Relaxed structures from a DFT study of the etch step (*Si)SiCl3 + Cl(g) → *Si• + SiCl4(g) (Cl• breaking the last Si-Si back bond; once the site has reacted with 2 Cl2) on Si0.5Ge0.5(100)-(2×1), with one Cl on each dimer atom

They can include metastable forms and reference structures, such as a clean host or a free molecule. Learned potentials proposed many of the starting structures, and made any amorphous part.

A slab (Cl12Ge28H16Si28), relaxed in r2SCAN+rVV10 with the first 32 atoms held:
84
Lattice="11.0667 0 0 0 11.0667 0 0 0 25" pbc="T T F"
H 3.596 0.844 6.008
H 9.13 0.837 6.005
H 4.705 1.918 6.013
H 10.255 1.961 6.027
H 0.814 3.578 6.035
H 6.37 3.603 6.013
H 1.926 4.693 6.019
H 7.489 4.716 6.039
H 9.122 6.337 6.039
H 3.593 6.367 6
H 4.722 7.495 6.027
H 10.248 7.492 6.04
H 0.82 9.111 6.042
H 6.348 9.117 6.04
H 1.931 10.231 6.012
H 7.464 10.232 6.009
Ge 2.767 0 6.954
Ge 8.3 0 6.954
Si 0 2.767 6.954
Ge 5.533 2.767 6.954
Ge 2.767 5.533 6.954
Si 8.3 5.533 6.954
Si 0 8.3 6.954
Si 5.533 8.3 6.954
Si 1.383 1.383 8.337
Ge 6.917 1.383 8.337
Si 4.15 4.15 8.337
Ge 9.683 4.15 8.337
Si 1.383 6.917 8.337
Si 6.917 6.917 8.337
Ge 4.15 9.683 8.337
Ge 9.683 9.683 8.337
Ge 0 0.059 9.747
Si 2.752 2.782 9.671
Ge 5.551 5.522 9.723
Si 11.057 5.528 9.673
Ge 2.782 8.271 9.729
Si 8.254 8.288 9.675
Si 5.545 11.054 9.745
Ge 8.33 2.759 9.79
Si 1.259 4.06 10.997
Ge 9.62 6.895 11.025
Si 1.449 9.739 11.003
Ge 4.192 1.455 11.087
Si 6.972 4.202 11.106
Si 9.704 1.408 11.214
Ge 4.188 6.899 11.214
Ge 6.889 9.597 11.161
Ge 2.587 5.449 12.348
Ge 0.013 8.368 12.258
Si 2.796 0.01 12.367
Si 8.245 5.559 12.509
Ge 8.326 11.026 12.549
Si 0.016 2.764 12.59
Ge 5.689 2.856 12.558
Si 5.574 8.236 12.717
Ge 1.307 6.97 13.734
Si 1.411 1.247 13.846
Ge 3.902 4.033 13.791
Si 9.859 9.689 13.782
Si 4.147 9.771 13.798
Ge 9.681 4.3 13.951
Ge 6.982 1.332 14.057
Si 7.055 6.884 14.083
Ge 2.302 8.817 14.954
Si 5.039 0.407 15.148
Ge 3.241 2.095 15.122
Cl 4.031 5.857 15.121
Si 10.684 6.136 15.149
Ge 8.984 7.933 15.054
Si 0.561 10.498 15.059
Ge 8.637 2.6 15.493
Cl 10.817 2.383 16.019
Cl 5.963 3.812 16.192
Si 6.556 5.81 16.204
Cl 0.495 5.701 16.944
Cl 8.337 8.87 16.908
Cl 2.758 8.364 17.014
Cl 0.213 10.562 17.075
Cl 5.319 10.911 17.089
Cl 2.815 2.632 17.166
Cl 8.384 5.483 17.154
Cl 8.129 2.016 17.529
Cl 5.6 6.864 17.645

A slab (Cl12Ge28H16Si28), relaxed in r2SCAN+rVV10 with the first 32 atoms held:
84
Lattice="11.0667 0 0 0 11.0667 0 0 0 25" pbc="T T F"
H 3.6 0.84 6.01
H 9.13 0.84 6.01
H 4.7 1.92 6.01
H 10.25 1.96 6.03
H 0.81 3.58 6.04
H 6.37 3.6 6.01
H 1.93 4.69 6.02
H 7.49 4.72 6.04
H 9.12 6.34 6.04
H 3.59 6.37 6
H 4.72 7.49 6.03
H 10.25 7.49 6.04
H 0.82 9.11 6.04
H 6.35 9.12 6.04
H 1.93 10.23 6.01
H 7.46 10.23 6.01
Ge 2.77 0 6.95
Ge 8.3 0 6.95
Si 0 2.77 6.95
Ge 5.53 2.77 6.95
Ge 2.77 5.53 6.95
Si 8.3 5.53 6.95
Si 0 8.3 6.95
Si 5.53 8.3 6.95
Si 1.38 1.38 8.34
Ge 6.92 1.38 8.34
Si 4.15 4.15 8.34
Ge 9.68 4.15 8.34
Si 1.38 6.92 8.34
Si 6.92 6.92 8.34
Ge 4.15 9.68 8.34
Ge 9.68 9.68 8.34
Si 2.734 2.785 9.655
Ge 5.551 5.539 9.725
Si 11.043 5.542 9.683
Ge 2.788 8.27 9.738
Si 8.253 8.277 9.685
Si 5.551 11.04 9.738
Ge 0.011 0.044 9.752
Ge 8.328 2.761 9.791
Ge 4.158 1.43 11.037
Si 1.272 4.086 10.99
Si 1.456 9.724 11.029
Si 6.987 4.232 11.1
Ge 9.608 6.901 11.067
Si 9.697 1.388 11.2
Ge 4.212 6.927 11.238
Ge 6.875 9.569 11.167
Ge 2.601 5.478 12.349
Ge 0.014 8.372 12.303
Ge 5.631 2.854 12.428
Si 2.83 11.049 12.389
Si 0.021 2.757 12.538
Ge 8.343 10.971 12.525
Si 8.222 5.576 12.572
Si 5.598 8.236 12.794
Ge 3.924 4.036 13.738
Si 1.423 1.271 13.771
Ge 6.844 1.27 13.845
Ge 1.304 6.95 13.772
Ge 9.712 4.249 13.902
Si 9.854 9.68 13.851
Si 4.139 9.75 13.91
Si 7.029 6.869 14.241
Ge 2.246 8.812 15.019
Ge 3.202 2.157 15.076
Ge 9.047 7.882 15.135
Si 0.573 10.593 15.059
Si 4.99 0.494 15.152
Ge 8.195 2.777 15.151
Cl 4.049 5.776 15.157
Si 10.683 6.051 15.155
Cl 6.335 3.661 15.99
Si 6.328 6.319 16.557
Cl 5.903 8.347 16.745
Cl 9.117 2.006 16.915
Cl 0.579 0.049 17.036
Cl 0.355 5.475 16.967
Cl 5.454 0.349 17.136
Cl 2.769 2.84 17.065
Cl 2.553 8.289 17.09
Cl 9.108 8.911 17.058
Cl 8.159 5.861 17.436
Cl 5.096 5.626 18.075

A slab (Cl12Ge28H16Si28), relaxed in r2SCAN+rVV10 with the first 32 atoms held:
84
Lattice="11.0667 0 0 0 11.0667 0 0 0 27.5" pbc="T T F"
H 3.6 0.84 6.01
H 9.13 0.84 6.01
H 4.7 1.92 6.01
H 10.25 1.96 6.03
H 0.81 3.58 6.04
H 6.37 3.6 6.01
H 1.93 4.69 6.02
H 7.49 4.72 6.04
H 9.12 6.34 6.04
H 3.59 6.37 6
H 4.72 7.49 6.03
H 10.25 7.49 6.04
H 0.82 9.11 6.04
H 6.35 9.12 6.04
H 1.93 10.23 6.01
H 7.46 10.23 6.01
Ge 2.77 0 6.95
Ge 8.3 0 6.95
Si 0 2.77 6.95
Ge 5.53 2.77 6.95
Ge 2.77 5.53 6.95
Si 8.3 5.53 6.95
Si 0 8.3 6.95
Si 5.53 8.3 6.95
Si 1.38 1.38 8.34
Ge 6.92 1.38 8.34
Si 4.15 4.15 8.34
Ge 9.68 4.15 8.34
Si 1.38 6.92 8.34
Si 6.92 6.92 8.34
Ge 4.15 9.68 8.34
Ge 9.68 9.68 8.34
Si 2.734 2.785 9.656
Ge 5.551 5.539 9.725
Si 11.043 5.542 9.683
Ge 2.788 8.27 9.738
Si 8.253 8.277 9.686
Si 5.551 11.041 9.738
Ge 0.011 0.044 9.752
Ge 8.328 2.761 9.791
Ge 4.159 1.43 11.038
Si 1.272 4.086 10.991
Si 1.457 9.725 11.028
Si 6.987 4.231 11.1
Ge 9.608 6.901 11.067
Si 9.697 1.388 11.2
Ge 4.212 6.927 11.237
Ge 6.874 9.569 11.166
Ge 2.601 5.479 12.349
Ge 0.015 8.373 12.303
Ge 5.632 2.853 12.43
Si 2.83 11.049 12.388
Si 0.021 2.757 12.538
Ge 8.343 10.971 12.524
Si 8.222 5.576 12.572
Si 5.598 8.237 12.794
Ge 3.925 4.037 13.738
Si 1.422 1.272 13.77
Ge 6.845 1.269 13.847
Ge 1.304 6.951 13.773
Ge 9.712 4.249 13.904
Si 9.853 9.68 13.85
Si 4.138 9.75 13.91
Si 7.028 6.87 14.239
Ge 2.245 8.813 15.02
Ge 3.201 2.158 15.075
Ge 9.047 7.882 15.135
Si 0.572 10.594 15.058
Si 4.988 0.494 15.152
Ge 8.195 2.776 15.155
Cl 4.048 5.777 15.159
Si 10.682 6.052 15.155
Cl 6.332 3.661 15.986
Si 6.325 6.318 16.553
Cl 5.901 8.347 16.741
Cl 9.111 2.014 16.926
Cl 0.575 0.053 17.034
Cl 0.355 5.479 16.968
Cl 5.451 0.349 17.137
Cl 2.766 2.841 17.063
Cl 2.552 8.294 17.091
Cl 9.108 8.91 17.058
Cl 8.157 5.859 17.43
Cl 5.096 5.627 18.075

A slab (Cl13Ge28H16Si28, net moment 1 μB), relaxed in r2SCAN+rVV10 with the first 32 atoms held:
85
Lattice="11.0667 0 0 0 11.0667 0 0 0 27.5" pbc="T T F"
H 3.6 0.84 6.01
H 9.13 0.84 6.01
H 4.7 1.92 6.01
H 10.25 1.96 6.03
H 0.81 3.58 6.04
H 6.37 3.6 6.01
H 1.93 4.69 6.02
H 7.49 4.72 6.04
H 9.12 6.34 6.04
H 3.59 6.37 6
H 4.72 7.49 6.03
H 10.25 7.49 6.04
H 0.82 9.11 6.04
H 6.35 9.12 6.04
H 1.93 10.23 6.01
H 7.46 10.23 6.01
Ge 2.77 0 6.95
Ge 8.3 0 6.95
Si 0 2.77 6.95
Ge 5.53 2.77 6.95
Ge 2.77 5.53 6.95
Si 8.3 5.53 6.95
Si 0 8.3 6.95
Si 5.53 8.3 6.95
Si 1.38 1.38 8.34
Ge 6.92 1.38 8.34
Si 4.15 4.15 8.34
Ge 9.68 4.15 8.34
Si 1.38 6.92 8.34
Si 6.92 6.92 8.34
Ge 4.15 9.68 8.34
Ge 9.68 9.68 8.34
Si 2.737 2.783 9.657
Ge 5.55 5.538 9.726
Si 11.042 5.541 9.682
Ge 2.79 8.269 9.737
Si 8.251 8.279 9.686
Si 5.551 11.041 9.739
Ge 0.011 0.044 9.752
Ge 8.327 2.763 9.791
Ge 4.163 1.431 11.044
Si 1.273 4.086 10.988
Si 1.459 9.726 11.025
Si 6.986 4.23 11.102
Ge 9.608 6.902 11.064
Si 9.695 1.389 11.198
Ge 4.211 6.927 11.239
Ge 6.872 9.57 11.169
Ge 2.601 5.476 12.349
Ge 0.019 8.371 12.297
Ge 5.64 2.851 12.443
Si 2.827 11.05 12.389
Si 0.022 2.756 12.534
Ge 8.345 10.97 12.524
Si 8.213 5.583 12.571
Si 5.595 8.238 12.797
Ge 3.923 4.034 13.739
Si 1.418 1.271 13.771
Ge 1.304 6.951 13.771
Si 9.857 9.675 13.84
Ge 6.847 1.254 13.866
Ge 9.718 4.261 13.888
Si 4.134 9.752 13.911
Si 7.023 6.874 14.248
Ge 2.241 8.814 15.021
Ge 3.193 2.159 15.078
Ge 8.189 2.797 15.148
Ge 9.043 7.888 15.132
Si 0.565 10.593 15.059
Si 4.976 0.494 15.163
Cl 4.046 5.77 15.155
Si 10.679 6.06 15.156
Cl 6.347 3.648 16.022
Si 6.331 6.355 16.577
Cl 5.892 8.373 16.749
Cl 9.272 2.231 16.928
Cl 0.543 0.044 17.033
Cl 0.353 5.487 16.966
Cl 9.077 8.946 17.032
Cl 5.442 0.359 17.14
Cl 2.751 2.841 17.062
Cl 2.547 8.297 17.091
Cl 8.156 5.893 17.453
Cl 5.09 5.642 18.071
Cl 8.4 0.772 19.077

A slab (Cl13Ge28H16Si28, net moment 1 μB), relaxed in r2SCAN+rVV10 with the first 32 atoms held:
85
Lattice="11.0667 0 0 0 11.0667 0 0 0 27.5" pbc="T T F"
H 3.6 0.84 6.01
H 9.13 0.84 6.01
H 4.7 1.92 6.01
H 10.25 1.96 6.03
H 0.81 3.58 6.04
H 6.37 3.6 6.01
H 1.93 4.69 6.02
H 7.49 4.72 6.04
H 9.12 6.34 6.04
H 3.59 6.37 6
H 4.72 7.49 6.03
H 10.25 7.49 6.04
H 0.82 9.11 6.04
H 6.35 9.12 6.04
H 1.93 10.23 6.01
H 7.46 10.23 6.01
Ge 2.77 0 6.95
Ge 8.3 0 6.95
Si 0 2.77 6.95
Ge 5.53 2.77 6.95
Ge 2.77 5.53 6.95
Si 8.3 5.53 6.95
Si 0 8.3 6.95
Si 5.53 8.3 6.95
Si 1.38 1.38 8.34
Ge 6.92 1.38 8.34
Si 4.15 4.15 8.34
Ge 9.68 4.15 8.34
Si 1.38 6.92 8.34
Si 6.92 6.92 8.34
Ge 4.15 9.68 8.34
Ge 9.68 9.68 8.34
Si 2.735 2.784 9.657
Ge 5.55 5.539 9.725
Si 11.044 5.541 9.682
Ge 2.786 8.271 9.738
Si 8.253 8.279 9.685
Si 5.551 11.042 9.738
Ge 0.011 0.044 9.754
Ge 8.329 2.76 9.79
Ge 4.16 1.43 11.04
Si 1.272 4.085 10.991
Si 1.458 9.728 11.034
Si 6.986 4.227 11.095
Ge 9.607 6.899 11.064
Si 9.699 1.39 11.202
Ge 4.207 6.927 11.236
Ge 6.875 9.573 11.164
Ge 0.015 8.367 12.305
Ge 5.635 2.852 12.432
Ge 2.601 5.475 12.352
Si 2.834 11.051 12.394
Si 0.023 2.758 12.541
Ge 8.339 10.977 12.528
Si 8.224 5.568 12.563
Si 5.591 8.242 12.784
Ge 3.927 4.033 13.739
Si 1.429 1.277 13.775
Ge 1.307 6.95 13.777
Si 9.861 9.694 13.849
Ge 6.846 1.276 13.858
Ge 9.71 4.247 13.905
Si 4.145 9.756 13.919
Si 7.013 6.862 14.212
Ge 2.251 8.811 15.023
Ge 3.207 2.16 15.086
Ge 9.032 7.864 15.089
Si 0.585 10.597 15.062
Si 4.996 0.498 15.17
Ge 8.203 2.776 15.167
Cl 4.058 5.773 15.153
Si 10.684 6.047 15.159
Cl 6.367 3.682 16.02
Si 6.327 6.368 16.548
Cl 5.855 8.384 16.654
Cl 9.138 1.996 16.916
Cl 9.044 9.078 16.944
Cl 0.597 0.043 17.04
Cl 0.339 5.475 16.975
Cl 5.473 0.36 17.147
Cl 2.768 2.853 17.067
Cl 2.537 8.278 17.09
Cl 8.168 5.982 17.432
Cl 5.113 5.677 18.07
Cl 7.937 9.206 19.363

A slab (Cl13Ge28H16Si28, net moment 1 μB), relaxed in r2SCAN+rVV10 with the first 32 atoms held:
85
Lattice="11.0667 0 0 0 11.0667 0 0 0 27.5" pbc="T T F"
H 3.6 0.84 6.01
H 9.13 0.84 6.01
H 4.7 1.92 6.01
H 10.25 1.96 6.03
H 0.81 3.58 6.04
H 6.37 3.6 6.01
H 1.93 4.69 6.02
H 7.49 4.72 6.04
H 9.12 6.34 6.04
H 3.59 6.37 6
H 4.72 7.49 6.03
H 10.25 7.49 6.04
H 0.82 9.11 6.04
H 6.35 9.12 6.04
H 1.93 10.23 6.01
H 7.46 10.23 6.01
Ge 2.77 0 6.95
Ge 8.3 0 6.95
Si 0 2.77 6.95
Ge 5.53 2.77 6.95
Ge 2.77 5.53 6.95
Si 8.3 5.53 6.95
Si 0 8.3 6.95
Si 5.53 8.3 6.95
Si 1.38 1.38 8.34
Ge 6.92 1.38 8.34
Si 4.15 4.15 8.34
Ge 9.68 4.15 8.34
Si 1.38 6.92 8.34
Si 6.92 6.92 8.34
Ge 4.15 9.68 8.34
Ge 9.68 9.68 8.34
Si 2.735 2.784 9.655
Ge 5.551 5.539 9.725
Si 11.043 5.542 9.683
Ge 2.786 8.271 9.739
Si 8.253 8.278 9.685
Si 5.551 11.042 9.738
Ge 0.011 0.044 9.754
Ge 8.329 2.76 9.79
Ge 4.159 1.43 11.038
Si 1.271 4.085 10.989
Si 1.457 9.727 11.034
Si 6.987 4.228 11.096
Ge 9.607 6.9 11.067
Si 9.698 1.388 11.201
Ge 4.21 6.927 11.236
Ge 6.876 9.572 11.165
Ge 2.602 5.475 12.348
Ge 0.014 8.369 12.308
Ge 5.633 2.854 12.429
Si 2.834 11.052 12.392
Si 0.023 2.756 12.539
Ge 8.339 10.976 12.529
Si 8.225 5.568 12.567
Si 5.594 8.242 12.787
Ge 3.926 4.035 13.736
Si 1.429 1.276 13.773
Ge 1.311 6.95 13.775
Ge 6.844 1.276 13.852
Ge 9.712 4.242 13.905
Si 9.859 9.694 13.855
Si 4.145 9.757 13.916
Si 7.018 6.864 14.22
Ge 2.253 8.811 15.021
Ge 3.206 2.163 15.083
Cl 4.059 5.775 15.146
Ge 9.043 7.86 15.097
Si 0.587 10.598 15.064
Si 4.994 0.501 15.165
Ge 8.198 2.774 15.163
Si 10.691 6.042 15.154
Cl 6.362 3.678 16.014
Si 6.343 6.373 16.556
Cl 5.89 8.393 16.669
Cl 9.129 1.981 16.909
Cl 0.605 0.05 17.041
Cl 0.348 5.483 16.973
Cl 9.099 9.025 16.982
Cl 5.469 0.362 17.144
Cl 2.771 2.859 17.064
Cl 2.557 8.283 17.088
Cl 8.175 5.951 17.434
Cl 5.113 5.686 18.063
Cl 8.006 9.107 19.412

A slab (Cl13Ge28H16Si28, net moment 1 μB), relaxed in r2SCAN+rVV10 with the first 32 atoms held:
85
Lattice="11.0667 0 0 0 11.0667 0 0 0 27.5" pbc="T T F"
H 3.6 0.84 6.01
H 9.13 0.84 6.01
H 4.7 1.92 6.01
H 10.25 1.96 6.03
H 0.81 3.58 6.04
H 6.37 3.6 6.01
H 1.93 4.69 6.02
H 7.49 4.72 6.04
H 9.12 6.34 6.04
H 3.59 6.37 6
H 4.72 7.49 6.03
H 10.25 7.49 6.04
H 0.82 9.11 6.04
H 6.35 9.12 6.04
H 1.93 10.23 6.01
H 7.46 10.23 6.01
Ge 2.77 0 6.95
Ge 8.3 0 6.95
Si 0 2.77 6.95
Ge 5.53 2.77 6.95
Ge 2.77 5.53 6.95
Si 8.3 5.53 6.95
Si 0 8.3 6.95
Si 5.53 8.3 6.95
Si 1.38 1.38 8.34
Ge 6.92 1.38 8.34
Si 4.15 4.15 8.34
Ge 9.68 4.15 8.34
Si 1.38 6.92 8.34
Si 6.92 6.92 8.34
Ge 4.15 9.68 8.34
Ge 9.68 9.68 8.34
Si 2.735 2.784 9.656
Ge 5.55 5.539 9.725
Si 11.044 5.542 9.682
Ge 2.786 8.271 9.739
Si 8.253 8.278 9.685
Si 5.551 11.042 9.738
Ge 0.011 0.044 9.754
Ge 8.329 2.759 9.79
Ge 4.159 1.43 11.039
Si 1.272 4.085 10.991
Si 1.457 9.727 11.034
Si 6.986 4.228 11.095
Ge 9.608 6.9 11.065
Si 9.698 1.389 11.202
Ge 4.209 6.927 11.236
Ge 6.876 9.572 11.165
Ge 0.014 8.368 12.307
Ge 5.633 2.853 12.43
Ge 2.601 5.476 12.35
Si 2.833 11.05 12.393
Si 0.023 2.757 12.539
Ge 8.34 10.976 12.529
Si 8.225 5.569 12.564
Si 5.594 8.242 12.786
Ge 3.926 4.033 13.738
Si 1.428 1.276 13.774
Ge 1.308 6.95 13.777
Ge 6.845 1.276 13.853
Ge 9.71 4.245 13.904
Si 9.859 9.692 13.853
Si 4.145 9.755 13.917
Si 7.017 6.862 14.216
Ge 2.251 8.812 15.022
Ge 3.207 2.16 15.085
Ge 9.037 7.862 15.097
Si 0.583 10.597 15.064
Si 4.996 0.499 15.167
Ge 8.199 2.776 15.164
Cl 4.057 5.773 15.151
Si 10.687 6.044 15.157
Cl 6.361 3.678 16.016
Si 6.33 6.362 16.549
Cl 5.869 8.381 16.655
Cl 9.132 1.992 16.912
Cl 0.597 0.047 17.041
Cl 0.343 5.475 16.973
Cl 9.075 9.043 16.973
Cl 5.479 0.355 17.142
Cl 2.77 2.853 17.066
Cl 2.544 8.281 17.09
Cl 8.168 5.96 17.43
Cl 5.11 5.678 18.069
Cl 7.938 9.165 19.388

A slab (Cl9Ge28H16Si27, net moment 1 μB), relaxed in r2SCAN+rVV10 with the first 32 atoms held:
80
Lattice="11.0667 0 0 0 11.0667 0 0 0 27.5" pbc="T T F"
H 3.6 0.84 6.01
H 9.13 0.84 6.01
H 4.7 1.92 6.01
H 10.25 1.96 6.03
H 0.81 3.58 6.04
H 6.37 3.6 6.01
H 1.93 4.69 6.02
H 7.49 4.72 6.04
H 9.12 6.34 6.04
H 3.59 6.37 6
H 4.72 7.49 6.03
H 10.25 7.49 6.04
H 0.82 9.11 6.04
H 6.35 9.12 6.04
H 1.93 10.23 6.01
H 7.46 10.23 6.01
Ge 2.77 0 6.95
Ge 8.3 0 6.95
Si 0 2.77 6.95
Ge 5.53 2.77 6.95
Ge 2.77 5.53 6.95
Si 8.3 5.53 6.95
Si 0 8.3 6.95
Si 5.53 8.3 6.95
Si 1.38 1.38 8.34
Ge 6.92 1.38 8.34
Si 4.15 4.15 8.34
Ge 9.68 4.15 8.34
Si 1.38 6.92 8.34
Si 6.92 6.92 8.34
Ge 4.15 9.68 8.34
Ge 9.68 9.68 8.34
Si 5.542 0.002 9.696
Si 2.727 2.799 9.664
Si 0.02 5.519 9.719
Ge 5.537 5.534 9.714
Ge 2.755 8.277 9.743
Si 8.273 8.287 9.674
Ge 0.003 0.039 9.763
Ge 8.336 2.741 9.791
Ge 4.111 1.388 11.002
Si 1.358 4.107 11.103
Si 6.92 4.153 11.063
Ge 9.612 6.885 11.052
Si 1.399 9.696 11.069
Ge 6.952 9.705 11.08
Si 9.73 1.404 11.23
Ge 4.173 6.917 11.212
Ge 5.538 2.789 12.399
Ge 11.053 8.316 12.385
Si 2.759 11.065 12.391
Si 8.184 5.517 12.455
Si 5.583 8.391 12.515
Si 0.054 2.756 12.592
Ge 2.738 5.44 12.563
Ge 8.38 11.029 12.609
Si 6.987 7.055 13.834
Si 4.148 9.765 13.791
Si 1.439 1.267 13.895
Ge 6.815 1.344 13.875
Ge 9.66 4.248 13.86
Ge 1.306 6.903 13.872
Ge 4.185 4.059 13.954
Si 9.851 9.657 13.955
Ge 2.366 8.755 15.006
Si 5.022 0.409 15.138
Ge 8.876 7.824 15.11
Ge 3.286 2.143 15.152
Ge 8.191 2.83 15.194
Si 10.565 6.039 15.161
Si 0.636 10.49 15.151
Cl 5.609 6.485 15.287
Cl 9.505 1.603 16.388
Cl 7.012 3.857 16.679
Cl 2.964 8.151 16.997
Cl 5.565 10.94 17.034
Cl 11.002 5.49 17.08
Cl 8.264 8.29 17.125
Cl 2.729 2.642 17.179
Cl 0.515 10.611 17.198

A slab (Cl9Ge28H16Si27, net moment 1 μB), relaxed in r2SCAN+rVV10 with the first 32 atoms held:
80
Lattice="11.0667 0 0 0 11.0667 0 0 0 27.5" pbc="T T F"
H 3.6 0.84 6.01
H 9.13 0.84 6.01
H 4.7 1.92 6.01
H 10.25 1.96 6.03
H 0.81 3.58 6.04
H 6.37 3.6 6.01
H 1.93 4.69 6.02
H 7.49 4.72 6.04
H 9.12 6.34 6.04
H 3.59 6.37 6
H 4.72 7.49 6.03
H 10.25 7.49 6.04
H 0.82 9.11 6.04
H 6.35 9.12 6.04
H 1.93 10.23 6.01
H 7.46 10.23 6.01
Ge 2.77 0 6.95
Ge 8.3 0 6.95
Si 0 2.77 6.95
Ge 5.53 2.77 6.95
Ge 2.77 5.53 6.95
Si 8.3 5.53 6.95
Si 0 8.3 6.95
Si 5.53 8.3 6.95
Si 1.38 1.38 8.34
Ge 6.92 1.38 8.34
Si 4.15 4.15 8.34
Ge 9.68 4.15 8.34
Si 1.38 6.92 8.34
Si 6.92 6.92 8.34
Ge 4.15 9.68 8.34
Ge 9.68 9.68 8.34
Si 5.542 0.004 9.729
Si 2.739 2.789 9.659
Si 0.028 5.518 9.68
Ge 5.534 5.536 9.714
Ge 2.751 8.28 9.745
Si 8.263 8.297 9.683
Ge 0.002 0.035 9.764
Ge 8.335 2.733 9.789
Si 1.325 4.081 11.046
Ge 9.665 6.903 11
Ge 4.133 1.43 11.051
Si 6.953 4.182 11.053
Si 1.405 9.705 11.078
Ge 6.916 9.667 11.14
Si 9.708 1.378 11.233
Ge 4.162 6.911 11.213
Ge 5.581 2.866 12.448
Si 8.271 5.545 12.386
Ge 11.039 8.337 12.393
Si 2.78 11.059 12.4
Ge 2.632 5.461 12.478
Si 0.06 2.727 12.558
Si 5.576 8.299 12.604
Ge 8.343 11.028 12.644
Ge 9.708 4.242 13.8
Si 7.009 6.883 13.811
Si 4.149 9.749 13.817
Si 1.404 1.222 13.883
Ge 6.812 1.394 13.933
Ge 3.987 4.05 13.89
Ge 1.285 6.917 13.878
Si 9.782 9.612 13.985
Ge 2.35 8.76 15.024
Ge 8.805 7.739 15.122
Si 5.006 0.421 15.154
Ge 3.219 2.111 15.164
Ge 8.241 2.902 15.189
Si 10.557 6.016 15.155
Si 0.581 10.459 15.155
Cl 4.561 5.603 15.336
Cl 9.507 1.663 16.419
Cl 7.25 4.177 16.615
Cl 2.969 8.228 17.028
Cl 11.043 5.453 17.057
Cl 8.224 8.238 17.145
Cl 5.541 11 17.064
Cl 2.709 2.683 17.175
Cl 0.482 10.623 17.2
